Relaxed point defects in InAlN2 (Pna21)

Each is one defect in a periodic cell, named by the atoms that it adds and removes. Nearby atoms may have rearranged, and its site needn't be the most stable one. Unless it was free, the lattice is the bulk crystal's, which may come from another functional.

Cu in place of one In atom (Al16CuIn15N32, charge -2), loosely relaxed in r2SCAN:
64
Lattice="-5.714 -6.6458 5.3594 5.714 -6.6458 5.3594 -5.714 6.6458 5.3594" pbc="T T T"
N -2.261 2.345 2.177
In -0.488 -0.768 2.561
N -0.375 -4.004 4.586
N -3.191 0.683 4.574
N -0.594 -0.983 4.8
N -3.447 -2.331 4.862
In -2.44 -4.209 5.344
In 3.482 -4.206 5.343
Cu -5.17 -5.766 5.45
In 0.505 -5.81 5.353
Al -5.277 -2.518 5.362
Al 0.417 -2.484 5.367
Al -2.396 -0.838 5.364
In -5.192 0.822 5.356
In -2.332 2.508 5.356
Al -5.284 4.191 5.365
N 3.175 -7.33 7.248
N -2.517 -7.341 7.259
N -5.379 -2.616 7.256
N 0.322 -2.611 7.257
N -2.494 -0.673 7.251
N -5.369 3.995 7.253
N 0.595 -5.657 7.539
N -2.258 -4.301 7.534
N -5.122 0.982 7.541
N -7.979 2.346 7.525
N -2.256 2.342 7.536
N -5.103 -5.641 7.57
In 2.343 -9.144 8.043
In -0.523 -7.472 8.033
Al -3.312 -5.811 8.027
Al 2.426 -5.808 8.049
Al -6.131 -4.167 8.027
Al -0.441 -4.14 8.045
In -3.366 -2.492 8.02
Al -3.29 0.833 8.048
In -3.376 -9.155 8.057
In -6.251 -0.817 8.052
In -0.487 -0.762 8.137
Al -6.16 2.495 8.062
N -0.294 -10.654 9.916
N -3.171 -5.968 9.924
N -6.06 -3.992 9.925
N -0.33 -4.009 9.931
N -8.942 0.659 9.908
N -3.217 0.675 9.927
N -3.45 -9.017 10.236
N -0.588 -7.621 10.215
N -9.167 -2.362 10.202
N -3.466 -2.346 10.204
N -6.325 -0.975 10.231
N -0.607 -0.983 10.255
Al -2.42 -7.493 10.726
In -5.196 -5.835 10.658
In -2.336 -4.14 10.704
Al -5.286 -2.484 10.728
Al -8.193 -0.812 10.721
Al -2.404 -0.833 10.72
N -2.523 -7.329 12.604
N -5.37 -2.635 12.608
N -5.113 -5.656 12.822
In -3.383 -9.15 13.376
Al -3.318 -5.812 13.426
Al -6.126 -4.169 13.43

Cu in place of one In atom (Al16CuIn15N32, atomic moments summing to 1.6 μB), loosely relaxed in r2SCAN:
64
Lattice="-5.714 -6.6458 5.3594 5.714 -6.6458 5.3594 -5.714 6.6458 5.3594" pbc="T T T"
N -2.257 2.344 2.162
In -0.507 -0.815 2.614
N -0.368 -4.016 4.587
N -3.183 0.696 4.582
N -0.583 -0.979 4.813
N -3.44 -2.322 4.854
Cu -5.232 -5.815 5.342
In 3.445 -4.182 5.342
In -5.19 0.828 5.348
In 0.521 -5.817 5.362
In -2.391 -4.152 5.35
Al -5.254 -2.49 5.366
Al 0.424 -2.492 5.374
Al -2.396 -0.827 5.369
In -2.313 2.507 5.358
Al -5.268 4.164 5.39
N -5.365 -2.618 7.246
N -2.525 -7.347 7.255
N 3.184 -7.326 7.261
N 0.321 -2.615 7.265
N -2.486 -0.676 7.26
N -5.368 3.988 7.266
N -5.119 -5.676 7.404
N 0.594 -5.659 7.547
N -2.267 -4.298 7.525
N -5.113 0.979 7.533
N -7.988 2.335 7.551
N -2.241 2.349 7.554
In 2.336 -9.139 8.036
In -0.526 -7.466 8.029
Al -3.295 -5.815 8.004
Al -6.142 -4.153 7.992
In -3.362 -2.487 8.03
In -6.24 -0.814 8.03
Al -3.284 0.835 8.049
In -3.376 -9.158 8.057
Al 2.424 -5.804 8.056
Al -0.446 -4.146 8.051
In -0.493 -0.783 8.104
Al -6.156 2.481 8.059
N -3.208 -5.971 9.899
N -6.029 -4.012 9.887
N -0.355 -3.993 9.938
N -3.197 0.682 9.932
N -0.228 -10.72 9.955
N -9.057 0.695 9.974
N -3.438 -9.022 10.239
N -0.6 -7.63 10.212
N -9.168 -2.368 10.204
N -3.443 -2.328 10.212
N -6.348 -0.957 10.214
N -0.536 -0.908 10.305
Al -2.429 -7.484 10.732
In -5.2 -5.836 10.7
In -2.354 -4.153 10.716
Al -5.284 -2.48 10.713
Al -8.199 -0.838 10.737
Al -2.407 -0.816 10.746
N -2.533 -7.315 12.625
N -5.377 -2.636 12.6
N -5.126 -5.661 12.849
In -3.38 -9.156 13.378
Al -3.339 -5.802 13.422
Al -6.119 -4.165 13.419

Cu in place of one In atom (Al16CuIn15N32, charge +2, atomic moments summing to 1.6 μB), loosely relaxed in r2SCAN:
64
Lattice="-5.714 -6.6458 5.3594 5.714 -6.6458 5.3594 -5.714 6.6458 5.3594" pbc="T T T"
N -2.263 2.35 2.164
In -0.513 -0.813 2.625
N -0.373 -4.019 4.584
N -3.195 0.697 4.586
N -3.443 -2.336 4.847
N -0.585 -0.967 4.812
In -5.201 0.827 5.342
Cu -5.197 -5.824 5.351
In 0.509 -5.817 5.369
In 3.399 -4.183 5.356
In -2.384 -4.144 5.355
Al -5.244 -2.506 5.393
Al 0.418 -2.493 5.372
Al -2.412 -0.827 5.368
In -2.31 2.498 5.357
Al -5.245 4.172 5.396
N -2.517 -7.353 7.259
N 3.189 -7.321 7.262
N -5.361 -2.613 7.26
N 0.326 -2.612 7.261
N -2.497 -0.681 7.258
N -5.375 4.005 7.264
N -5.113 -5.659 7.366
N -2.262 -4.291 7.519
N -5.117 0.982 7.519
N 0.591 -5.661 7.551
N -7.991 2.334 7.559
N -2.243 2.349 7.552
In 2.342 -9.137 8.032
In -0.516 -7.473 8.026
Al -3.265 -5.813 8.003
Al -6.154 -4.131 8.001
In -3.361 -2.488 8.042
In -6.236 -0.808 8.033
Al -3.289 0.837 8.046
In -3.375 -9.159 8.055
Al 2.424 -5.799 8.063
Al -0.44 -4.138 8.052
In -0.499 -0.785 8.053
Al -6.155 2.486 8.055
N -3.205 -5.972 9.893
N -6.023 -4.013 9.888
N -0.361 -3.964 9.941
N -3.211 0.689 9.929
N -0.247 -10.78 9.985
N -9.083 0.683 9.986
N -3.444 -9.028 10.231
N -0.6 -7.662 10.205
N -9.156 -2.37 10.203
N -3.427 -2.328 10.222
N -6.343 -0.954 10.214
N -0.51 -0.839 10.274
Al -2.435 -7.492 10.73
In -5.196 -5.831 10.695
In -2.356 -4.159 10.724
Al -5.281 -2.485 10.723
Al -8.184 -0.856 10.752
Al -2.43 -0.795 10.753
N -2.529 -7.319 12.621
N -5.375 -2.648 12.613
N -5.122 -5.673 12.843
In -3.376 -9.15 13.382
Al -3.336 -5.811 13.408
Al -6.122 -4.186 13.405

Cu in place of one In atom (Al16CuIn15N32, charge -1, atomic moments summing to 0.9 μB), loosely relaxed in r2SCAN:
64
Lattice="-5.714 -6.6458 5.3594 5.714 -6.6458 5.3594 -5.714 6.6458 5.3594" pbc="T T T"
N -2.26 2.346 2.172
In -0.496 -0.784 2.595
N -0.372 -4.015 4.584
N -3.186 0.689 4.581
N -0.588 -0.986 4.809
N -3.44 -2.33 4.861
In -2.411 -4.187 5.338
In 3.468 -4.188 5.346
In -5.193 0.821 5.35
Cu -5.17 -5.785 5.38
In 0.524 -5.812 5.358
Al -5.26 -2.505 5.373
Al 0.421 -2.492 5.37
Al -2.394 -0.834 5.369
In -2.325 2.509 5.365
Al -5.281 4.177 5.372
N -2.536 -7.335 7.249
N 3.181 -7.327 7.254
N -5.374 -2.616 7.259
N 0.322 -2.618 7.259
N -2.488 -0.675 7.257
N -5.372 3.994 7.257
N 0.594 -5.66 7.543
N -5.134 -5.646 7.491
N -2.268 -4.304 7.525
N -5.114 0.981 7.536
N -7.983 2.34 7.535
N -2.244 2.348 7.556
In 2.343 -9.139 8.04
In -0.536 -7.465 8.026
Al -3.329 -5.805 8.016
Al -6.138 -4.161 8.029
Al -0.446 -4.146 8.046
In -3.365 -2.49 8.025
In -6.243 -0.814 8.042
In -3.38 -9.154 8.052
Al 2.426 -5.806 8.054
In -0.488 -0.779 8.122
Al -3.283 0.834 8.052
Al -6.157 2.489 8.056
N -0.238 -10.702 9.949
N -3.194 -5.972 9.912
N -6.051 -3.991 9.922
N -0.344 -4.006 9.933
N -9.028 0.675 9.92
N -3.196 0.68 9.933
N -3.44 -9.026 10.234
N -0.595 -7.636 10.21
N -9.169 -2.366 10.204
N -3.454 -2.332 10.21
N -6.341 -0.956 10.224
N -0.557 -0.942 10.275
Al -2.424 -7.49 10.726
In -5.205 -5.834 10.676
In -2.348 -4.148 10.707
Al -5.288 -2.475 10.728
Al -8.203 -0.821 10.72
Al -2.39 -0.826 10.733
N -2.525 -7.324 12.61
N -5.374 -2.633 12.613
N -5.12 -5.662 12.831
In -3.382 -9.155 13.377
Al -3.328 -5.81 13.408
Al -6.114 -4.172 13.427

Cu in place of one In atom (Al16CuIn15N32, charge +1, atomic moments summing to 2.4 μB), loosely relaxed in r2SCAN:
64
Lattice="-5.714 -6.6458 5.3594 5.714 -6.6458 5.3594 -5.714 6.6458 5.3594" pbc="T T T"
N -2.261 2.345 2.168
In -0.516 -0.814 2.628
N -0.369 -4.018 4.584
N -3.193 0.695 4.584
N -3.442 -2.334 4.849
N -0.583 -0.971 4.816
In -5.197 0.827 5.343
Cu -5.197 -5.823 5.353
In 0.514 -5.817 5.368
In 3.4 -4.183 5.358
In -2.378 -4.14 5.356
Al -5.241 -2.5 5.39
Al 0.423 -2.492 5.371
Al -2.406 -0.827 5.366
In -2.309 2.5 5.357
Al -5.245 4.174 5.393
N -2.521 -7.35 7.258
N 3.19 -7.319 7.261
N -5.363 -2.615 7.258
N 0.326 -2.617 7.261
N -2.498 -0.679 7.257
N -5.376 4.003 7.263
N -5.113 -5.656 7.376
N -2.265 -4.294 7.523
N -5.118 0.984 7.521
N 0.59 -5.658 7.552
N -7.989 2.333 7.56
N -2.244 2.347 7.555
In 2.341 -9.138 8.031
In -0.52 -7.47 8.025
Al -3.274 -5.813 8.002
Al -6.155 -4.134 8.001
Al -0.445 -4.142 8.048
In -3.363 -2.489 8.039
In -6.237 -0.808 8.032
Al -3.293 0.836 8.043
In -3.377 -9.16 8.052
Al 2.419 -5.801 8.061
In -0.502 -0.788 8.052
Al -6.158 2.484 8.054
N -3.206 -5.974 9.894
N -6.022 -4.012 9.89
N -0.363 -3.966 9.939
N -3.207 0.686 9.926
N -0.253 -10.765 9.98
N -9.063 0.68 9.98
N -3.443 -9.025 10.232
N -0.602 -7.661 10.206
N -9.157 -2.367 10.205
N -3.429 -2.324 10.222
N -6.342 -0.958 10.216
N -0.518 -0.855 10.273
Al -2.432 -7.492 10.729
In -5.194 -5.83 10.702
In -2.358 -4.157 10.724
Al -5.278 -2.48 10.721
Al -8.179 -0.853 10.749
Al -2.421 -0.796 10.75
N -2.529 -7.32 12.621
N -5.375 -2.646 12.614
N -5.123 -5.67 12.854
In -3.378 -9.153 13.382
Al -3.335 -5.812 13.407
Al -6.126 -4.183 13.404
